Relaxed structures: amorphous Si51Na28B21 oxide

A learned potential made each cell by melting and quenching, and DFT then relaxed it at 0 K.

A cell of the glass, with its volume free (B9Na11O61Si21), relaxed in r2SCAN+rVV10:
102
Lattice="11.3893 0 0 0 11.3893 0 0 0 11.3893" pbc="T T T"
O 10.655 1.974 0.529
Si 4.743 5.191 0.475
O 6.273 5.685 0.641
O 8.84 4.732 0.842
O 8.636 0.774 0.923
O 3.69 6.324 0.911
O 4.898 1.265 1.046
Na 1.382 0.083 1.063
O 1.178 4.123 1.087
B 9.869 1.054 1.289
O 4.46 3.894 1.358
Si 7.523 5.233 1.601
O 3.163 8.383 1.741
O 2.563 2.292 1.894
Si 4.195 2.421 1.931
B 3.12 7.048 1.948
B 1.898 3.524 2.051
Na 6.871 0.33 2.158
O 10.59 0.459 2.339
O 7.03 3.946 2.472
O 7.804 6.54 2.49
B 3.149 9.608 2.468
O 2.103 10.319 2.7
O 4.456 9.996 2.899
O 2.525 6.5 3.06
O 2.064 4.131 3.26
O 4.955 2.51 3.375
O 8.133 8.89 3.573
Si 5.995 3.739 3.701
B 2.047 5.411 3.738
Si 8.154 7.31 3.838
Si 10.293 0.184 3.924
O 5.268 5.192 3.931
O 8.623 0.022 4.08
O 4.887 7.91 4.331
O 9.635 6.991 4.427
Si 4.93 9.55 4.37
O 10.657 1.636 4.622
O 6.329 10.312 4.649
Si 7.936 10.073 4.673
O 11.051 10.422 4.666
O 9.003 4.75 4.755
Na 1.831 10.856 4.791
Si 5.488 6.508 4.885
O 6.848 3.22 4.973
O 1.548 5.578 5.008
O 7.079 6.837 4.982
B 9.75 5.843 5.125
O 3.926 10.101 5.523
Si 8.109 3.849 5.773
Si 10.592 2.205 6.12
O 0.306 3.403 6.145
O 8.403 9.64 6.135
Si 0.622 4.978 6.195
O 10.604 5.793 6.191
O 4.763 6.064 6.256
O 9.053 2.706 6.401
Na 0.014 9.576 6.694
O 7.514 4.792 6.915
Si 3.74 9.759 7.139
O 10.902 1.113 7.273
O 4.618 8.377 7.311
O 2.192 9.859 7.431
O 1.212 5.376 7.626
Si 4.708 6.829 7.7
Si 8.508 9.601 7.773
O 9.814 10.579 8.105
O 4.633 10.753 8.105
B 9.935 0.609 8.191
O 3.266 3.868 8.312
O 7.219 10.46 8.344
Na 7.086 1.441 8.374
Si 6.919 4.857 8.427
O 8.703 8.176 8.373
O 5.908 3.497 8.531
O 5.995 6.232 8.489
O 3.358 6.51 8.548
Si 2.407 5.208 8.68
Na 9.806 6.326 8.869
O 9.201 1.326 9.011
Na 1.92 0.078 9.081
Si 5.814 10.259 9.18
Si 4.482 3.48 9.319
O 8.036 4.825 9.509
O 5.635 8.894 9.93
O 4.156 2.096 10.046
O 1.762 5.107 10.147
O 5.872 0.177 10.221
O 0.745 2.669 10.241
Na 7.381 7.388 10.16
O 4.536 4.729 10.349
O 0.193 0.319 10.467
Na 9.375 10.867 10.52
Na 8.899 2.949 10.634
B 0.043 1.58 10.821
O 10.641 4.82 10.751
Si 4.483 0.723 10.906
Si 0.693 4.148 10.92
Na 3.669 8.778 10.92
O 3.287 11.094 10.944
O 9.383 6.838 11.143
B 9.606 5.588 11.383

A cell of the glass, with its volume free (B8Na12O60Si21), relaxed in r2SCAN+rVV10:
101
Lattice="11.0247 0 0 0 11.0247 0 0 0 11.0247" pbc="T T T"
B 6.731 10.748 0.14
O 10.902 8.256 0.178
O 5.689 0.756 0.38
Si 8.388 2.021 0.363
Na 0.411 1.707 0.552
O 5.283 4.717 0.84
Si 0.093 6.78 0.773
O 7.185 2.992 0.882
Si 3.814 5.479 0.866
O 2.684 4.285 1.116
O 6.852 9.771 1.217
O 1.135 10.427 1.158
O 3.545 0.297 1.563
O 9.4 1.841 1.626
O 1.498 6.86 1.558
Si 5.006 0.919 1.806
Si 6.034 3.65 1.783
O 9.985 6.455 1.875
O 4.946 2.499 2.226
O 3.893 6.468 2.233
Si 2.397 10.432 2.219
O 2.979 8.915 2.346
Si 1.92 3.747 2.449
O 0.387 4.333 2.482
O 1.739 2.148 2.608
Si 2.593 7.362 2.614
Si 7.038 10.058 2.799
O 5.833 0.217 3.024
Si 10.214 5.303 3.001
O 8.519 10.738 2.982
Si 9.237 1.157 3.107
O 6.472 4.32 3.181
O 8.81 4.583 3.205
O 10.736 0.975 3.599
O 2.857 4.36 3.654
O 2.11 10.96 3.711
B 7.61 4.792 3.891
O 6.783 8.919 3.86
O 8.384 2.07 4.127
O 1.994 7.247 4.113
Si 1.199 1.301 4.166
O 10.693 5.946 4.415
Na 5.446 2.718 4.581
Na 5.743 7.043 4.614
Na 5.075 10.185 4.948
O 1.42 2.768 4.997
O 7.458 5.36 5.069
Si 2.463 3.974 5.181
Si 0.978 6.526 5.179
B 8.39 1.735 5.537
Na 8.283 9.23 5.585
O 0.995 0.567 5.715
O 7.806 0.378 5.801
Na 2.12 9.464 5.827
O 1.747 5.261 5.87
O 3.823 3.69 6.023
O 4.23 8.443 5.975
O 5.112 1.056 6.073
O 9.7 1.964 6.139
O 0.482 7.595 6.248
O 7.339 2.583 6.263
Na 9.152 4.268 6.345
Si 6.576 1.144 6.62
Si 10.89 1.059 6.762
Na 6.336 4.699 7.005
O 10.331 10.669 7.299
B 3.793 3.251 7.401
Si 4.931 8.18 7.383
O 6.291 9.178 7.467
O 2.657 2.487 7.682
O 5.309 6.664 7.698
B 0.616 7.62 7.731
O 1.852 8.401 7.937
O 0.413 1.93 8.039
O 6.739 0.682 8.188
O 0.822 6.263 8.247
B 1.466 2.768 8.256
O 4.665 3.689 8.27
O 10.494 8.231 8.327
Na 3.21 5.799 8.394
Si 10.056 9.749 8.583
Si 6.936 10.134 8.612
O 9.79 4.549 8.665
O 4.027 8.778 8.7
O 8.479 9.722 8.767
B 2.687 8.76 8.928
O 1.317 3.883 9.071
O 7.501 4.007 9.061
Si 0.214 5.1 9.163
B 8.765 3.807 9.337
Na 5.901 2.322 9.57
Na 5.804 5.446 9.585
O 10.905 10.419 9.843
O 6.267 9.948 10.043
O 2.246 9.15 10.202
O 9.254 2.855 10.281
O 3.747 6.315 10.561
O 0.107 5.611 10.697
Si 0.794 9.531 10.845
O 7.936 0.563 10.887
Na 4.656 8.567 10.951

A cell of the glass, with its volume free (B9Na11O59Si20), relaxed in r2SCAN+rVV10:
99
Lattice="10.9525 0 0 0 10.9525 0 0 0 10.9525" pbc="T T T"
O 2.41 5.675 0.017
Si 3.958 5.156 0.138
O 7.872 1.415 0.341
Si 1.245 6.679 0.499
O 6.342 8.381 0.54
O 4.18 1.507 0.673
O 6.117 2.975 0.726
O 4.937 6.235 0.901
O 3.847 3.818 0.98
O 9.533 3.736 1.135
O 9.649 8.158 1.117
B 7.134 2.203 1.227
Na 0.144 10.198 1.161
B 4.761 2.748 1.284
Na 1.859 2.314 1.427
Si 6.102 7.141 1.58
O 7.579 6.407 1.755
B 10.416 3.789 2.03
O 1.237 6.755 2.094
Si 8.849 7.346 2.287
O 1.535 0.32 2.565
O 7.342 2.147 2.593
O 4.794 2.55 2.742
Na 4.059 0.303 2.845
O 0.441 3.813 2.832
O 9.963 6.385 2.982
O 5.687 7.727 3.019
B 0.355 6.614 3.117
O 8.215 8.395 3.322
Si 6.121 2.463 3.664
Si 1.379 0.129 4.122
Si 6.761 8.364 4.13
O 6.321 9.941 4.229
O 0.888 6.8 4.359
O 0.885 9.527 4.475
O 5.931 1.186 4.632
O 6.332 3.69 4.705
O 2.869 0.382 4.79
O 0.359 1.143 4.896
B 6.62 0.064 5.011
Na 0.822 4.228 5.141
Si 0.93 8.144 5.275
O 6.842 7.676 5.514
O 7.508 0.043 6.065
B 3.105 0.775 6.106
O 9.174 2.445 6.065
O 2.291 7.983 6.109
O 10.564 8.013 6.244
Si 10.621 1.66 6.276
Si 6.508 3.698 6.337
O 2.999 2.052 6.502
O 10.305 5.525 6.506
O 7.6 4.859 6.664
B 9.981 6.883 6.712
O 9.838 0.433 7.025
Si 8.24 1.308 6.957
O 6.88 2.299 6.994
O 3.35 10.706 6.985
O 0.667 2.672 7.052
O 5.175 4.256 7.072
Na 7.844 8.931 7.059
Na 6.137 6.725 7.258
Si 8.936 5.189 7.493
O 3.858 6.346 7.466
O 8.897 6.9 7.563
Si 2.779 7.518 7.563
O 2.561 4.181 7.828
Si 2.245 2.517 7.982
Si 4.02 4.81 8.03
O 1.422 7.036 8.423
O 3.407 8.732 8.389
Si 2.685 10.325 8.419
O 1.716 0.893 8.483
O 1.177 9.627 8.546
O 8.222 1.122 8.677
O 9.213 4.418 8.825
O 6.382 8.265 8.837
Na 0.569 4.845 8.889
O 3.752 2.269 8.987
Na 10.043 10.528 9
Si 0.909 8.289 9.37
O 1.26 2.786 9.541
B 1.014 1.437 9.64
O 4.528 5.013 9.574
O 5.821 0.675 9.734
O 10.313 8.456 9.743
O 3.453 10.715 9.841
Si 7.394 0.573 9.956
Si 4.294 1.168 10.022
Na 9.698 2.605 10.108
Si 7.282 8.446 10.106
Na 4.467 8.688 10.249
O 7.922 9.983 10.158
O 8.401 7.253 10.278
O 0.248 0.8 10.495
B 9.737 7.55 10.714
Na 8.212 5.033 10.818
O 10.727 6.361 10.803
O 1.682 8.152 10.827

A cell of the glass, with its volume free (B8Na12O60Si21), relaxed in r2SCAN+rVV10:
101
Lattice="11.3298 0 0 0 11.3298 0 0 0 11.3298" pbc="T T T"
Na 11.251 3.45 0.003
Si 7.075 0.768 0.458
O 1.65 1.891 0.459
B 2.673 10.178 0.473
O 5.602 8.745 0.635
O 1.318 10.105 0.65
O 6.558 6.25 0.837
Si 6.952 7.82 0.777
Si 5.382 5.182 1.042
Si 2.43 6.151 1.048
O 5.795 0.047 1.128
O 1.567 4.838 1.247
O 4.011 5.9 1.432
O 8.251 1.058 1.491
Si 5.122 9.986 1.6
O 3.503 10.108 1.568
Na 0.099 0.794 1.692
O 10.165 2.899 1.935
Na 2.893 3.044 2.017
O 1.986 7.379 2.04
O 5.634 4.017 2.134
O 7.616 8.179 2.209
Si 8.891 2.17 2.505
Na 0.026 4.505 2.838
O 7.678 3.166 2.993
B 6.338 3.38 3.136
O 5.648 9.683 3.108
Si 6.714 8.511 3.524
Si 1.81 7.51 3.624
O 9.777 9.551 3.571
O 9.367 1.22 3.751
O 5.792 7.202 3.855
O 0.653 8.544 3.977
O 5.632 2.977 4.242
O 1.964 3.377 4.212
O 1.374 6.002 4.206
O 3.935 5.384 4.303
B 10.666 8.778 4.262
O 3.195 7.875 4.404
Si 2.468 4.879 4.696
Si 4.484 6.883 4.769
O 7.627 8.895 4.779
B 8.985 9.404 4.861
Si 8.761 0.811 5.185
O 7.2 1.151 5.211
O 0.436 1.627 5.332
O 10.003 8.434 5.429
O 9.038 10.632 5.643
Si 6.306 2.439 5.657
Si 1.454 2.938 5.828
B 10.759 2.258 6.019
O 2.227 4.494 6.248
O 9.51 1.807 6.277
O 4.802 6.934 6.308
O 11.262 3.497 6.443
O 7.017 3.569 6.497
O 5.172 1.684 6.626
Na 6.69 5.715 6.81
O 2.337 2.106 6.948
Na 10.854 10.035 7.006
Na 2.757 7.825 7.205
Na 5.975 8.678 7.157
Na 0.546 5.68 7.349
O 0.596 8.191 7.778
Na 3.509 3.966 8.025
Si 5.611 1.328 8.139
Na 8.554 2.939 8.096
O 2.534 11.001 8.093
O 0.324 0.928 8.249
O 7.185 0.866 8.22
Si 1.916 1.158 8.201
O 4.17 8.915 8.524
O 6.937 6.955 8.624
O 7.556 9.466 8.622
O 2.552 5.88 8.685
O 9.498 11.15 8.723
O 4.889 0.13 8.914
O 9.553 7.683 8.909
O 5.305 2.709 8.988
Si 3.711 10.321 9.023
Si 7.93 10.978 9.042
Si 11.161 7.877 9.124
Si 7.985 7.956 9.242
Na 4.662 6.924 9.442
Si 10.526 0.883 9.451
O 2.445 1.996 9.486
B 1.852 6.324 9.716
O 0.432 6.439 9.698
O 9.947 2.292 9.801
O 0.052 9.028 10.266
Si 5.247 2.875 10.611
O 3.201 10.381 10.565
O 7.634 11.157 10.612
O 11.129 0.031 10.73
B 2.592 1.995 10.894
O 5.235 4.471 10.897
O 2.497 6.765 10.874
O 7.937 8.086 10.88
B 0.385 10.136 10.939
O 6.572 2.192 11.2
O 3.926 2.257 11.3

A cell of the glass, with its volume free (B9Na11O61Si21), relaxed in r2SCAN+rVV10:
102
Lattice="11.4083 0 0 0 11.4083 0 0 0 11.4083" pbc="T T T"
O 2.122 8.684 0.053
O 4.315 9.567 0.247
O 2.692 5.593 0.419
Si 0.637 8.203 0.427
O 0.18 4.779 0.488
O 9.337 3.959 0.567
B 0.105 10.75 0.711
O 11.234 2.467 0.841
O 7.257 7.835 1.018
B 10.688 3.84 1.091
O 11.273 9.428 1.15
Si 1.343 5.525 1.311
O 6.632 5.316 1.397
O 0.79 7.048 1.543
O 0.693 0.123 1.766
Na 2.879 10.543 1.881
Si 6.68 6.776 2.137
Si 11.378 1.528 2.154
O 5.186 7.304 2.522
O 9.83 1.274 2.569
O 10.527 4.069 2.562
O 1.587 4.826 2.771
Na 8.278 4.198 2.938
O 0.856 2.28 3.303
O 5.83 9.785 3.313
O 7.591 6.524 3.437
O 8.031 11.149 3.441
Si 0.456 3.875 3.458
Si 4.967 8.439 3.671
O 3.423 9.033 3.658
Na 10.431 9.256 3.932
Si 9.235 0.7 3.981
Si 7.177 10.022 4.199
O 8.069 8.682 4.356
B 2.519 8.468 4.564
O 8.473 1.98 4.718
O 10.319 11.388 4.858
O 0.076 4.16 4.981
Si 7.279 7.212 5.002
O 2.897 7.281 5.038
O 5.719 7.859 5.004
O 1.389 9.166 4.956
O 6.886 5.638 5.538
O 6.747 10.509 5.699
O 1.93 5.476 6.205
O 10.645 8.277 6.17
Na 0.529 0.772 6.256
Si 8.225 2.193 6.308
B 2.57 6.744 6.343
Si 0.83 4.392 6.403
O 7.005 3.229 6.52
O 8.1 7.475 6.473
Si 0.758 8.884 6.497
O 1.448 2.964 6.879
Si 6.992 4.818 6.903
O 9.602 2.796 6.952
O 3.816 6.511 7.084
O 1.698 7.697 7.083
Si 9.318 8.296 7.113
Si 7.48 10.736 7.116
O 7.932 0.869 7.157
O 8.828 9.835 7.322
O 0.686 10.162 7.425
B 2.695 2.632 7.498
O 3.671 3.661 7.512
O 11.098 4.885 7.47
O 8.428 5.063 7.655
O 2.9 1.42 7.949
Si 9.731 4.13 7.859
O 5.785 5.129 7.948
Si 4.14 5.153 7.897
O 6.446 10.385 8.313
Na 5.283 8.011 8.425
Na 2.629 10.719 8.499
O 9.781 7.818 8.621
Na 10.327 10.434 9.086
Na 2.006 7.228 9.202
O 9.759 3.729 9.434
O 3.513 5.523 9.37
O 3.494 8.862 9.512
Na 4.33 1.871 9.74
B 10.155 7.236 9.803
Si 6.935 10.483 9.921
O 8.343 11.146 10.066
O 6.856 8.876 10.291
O 2.61 3.235 10.432
O 7.423 4.513 10.406
O 9.452 6.211 10.361
O 11.291 7.737 10.441
Si 9.03 4.653 10.56
Si 3.336 4.57 10.709
O 6.019 6.741 10.69
O 5.709 11.285 10.656
Na 1.489 1.484 10.795
B 3.337 9.001 10.812
O 11.292 11.23 10.928
Na 9.405 1.349 11.123
O 4.917 4.285 11.108
O 3.409 0.285 11.152
Si 6.216 5.2 11.221
B 6.708 7.863 11.163
B 4.465 10.897 11.152

A cell of the glass, with its volume free (B8Na12O60Si21), relaxed in r2SCAN+rVV10:
101
Lattice="11.007 0 0 0 11.007 0 0 0 11.007" pbc="T T T"
O 3.019 9.844 0.056
Si 6.536 3.871 0.152
O 6.709 10.377 0.163
O 4.376 1.651 0.341
O 7.186 5.338 0.396
O 0.282 10.427 0.403
O 7.037 7.804 0.586
Si 1.836 10.831 0.606
Si 9.106 2.596 0.83
O 7.477 2.68 0.786
Si 7.351 9.307 1.108
O 9.371 1.003 1.2
O 5.283 3.874 1.221
O 10.707 5.74 1.281
Na 1.755 6.61 1.283
O 9.009 9.384 1.295
Si 10.051 10.594 1.459
Si 6.939 6.483 1.565
Si 4.494 2.573 1.708
Na 4.886 10.553 1.653
O 3.013 2.926 2.157
O 9.645 3.386 2.154
O 5.402 6.427 2.183
O 2.149 10.878 2.217
Si 10.66 4.647 2.414
O 1.058 8.365 2.388
Na 9.947 7.444 2.632
O 6.738 9.388 2.643
O 3.088 5.31 2.684
O 8.003 6.422 2.7
O 5.238 1.63 2.802
O 1.073 3.973 2.782
B 2.481 4.027 3.001
O 10.735 10.611 2.961
Si 1.179 9.751 3.073
Si 4.416 5.954 3.365
Na 1.41 1.842 3.51
O 10.167 5.273 3.896
B 7.175 8.987 3.894
Na 9.179 0.932 4.182
O 7.473 2.28 4.207
Na 7.718 4.744 4.19
Si 6.027 1.699 4.273
O 3.963 7.165 4.325
O 2.745 3.593 4.425
O 5.024 4.856 4.459
O 8.24 9.695 4.464
O 6.58 8.025 4.608
O 1.672 9.776 4.598
O 5.809 0.152 4.857
O 5.068 2.481 5.346
O 10.915 3.235 5.343
Si 4.097 3.751 5.278
Si 10.661 4.855 5.372
O 0.781 0.917 5.615
O 4.205 9.216 5.732
O 1.007 5.658 5.764
Si 4.294 7.62 5.846
O 3.29 0.492 5.888
B 8.221 9.789 5.863
Si 1.859 10.726 5.883
O 7.917 6.563 5.993
B 6.961 7.642 5.977
Si 4.727 10.702 5.957
O 8.908 10.907 6.3
Si 0.267 2.176 6.5
O 9.549 4.995 6.525
O 5.675 7.21 6.612
O 7.579 8.878 6.636
O 3.064 7.065 6.763
O 3.704 4.034 6.856
B 8.542 5.882 7.025
Si 1.626 6.41 7.062
O 1.577 9.969 7.253
B 8.962 0.708 7.436
O 9.997 1.724 7.375
O 1.424 2.717 7.489
O 0.551 7.516 7.541
O 5.328 10.792 7.467
Si 2.535 3.805 7.975
O 1.851 5.259 8.221
Si 0.69 8.988 8.25
O 8.25 5.819 8.315
O 8.201 0.714 8.495
Na 6.018 5.62 8.461
B 4.437 10.668 8.494
Na 8.438 3.333 8.552
O 10.383 9.679 8.727
O 4.019 9.444 8.938
Na 8.114 9.391 8.876
O 3.931 0.823 8.99
O 3.079 3.236 9.409
O 1.808 8.668 9.45
Na 10.42 0.925 9.621
O 6.257 3.579 9.631
B 2.949 9.291 9.787
Na 6.625 1.21 9.955
Si 3.328 1.799 10.107
O 9.726 3.029 10.449
Na 9.444 5.51 10.377
O 1.931 1.194 10.723
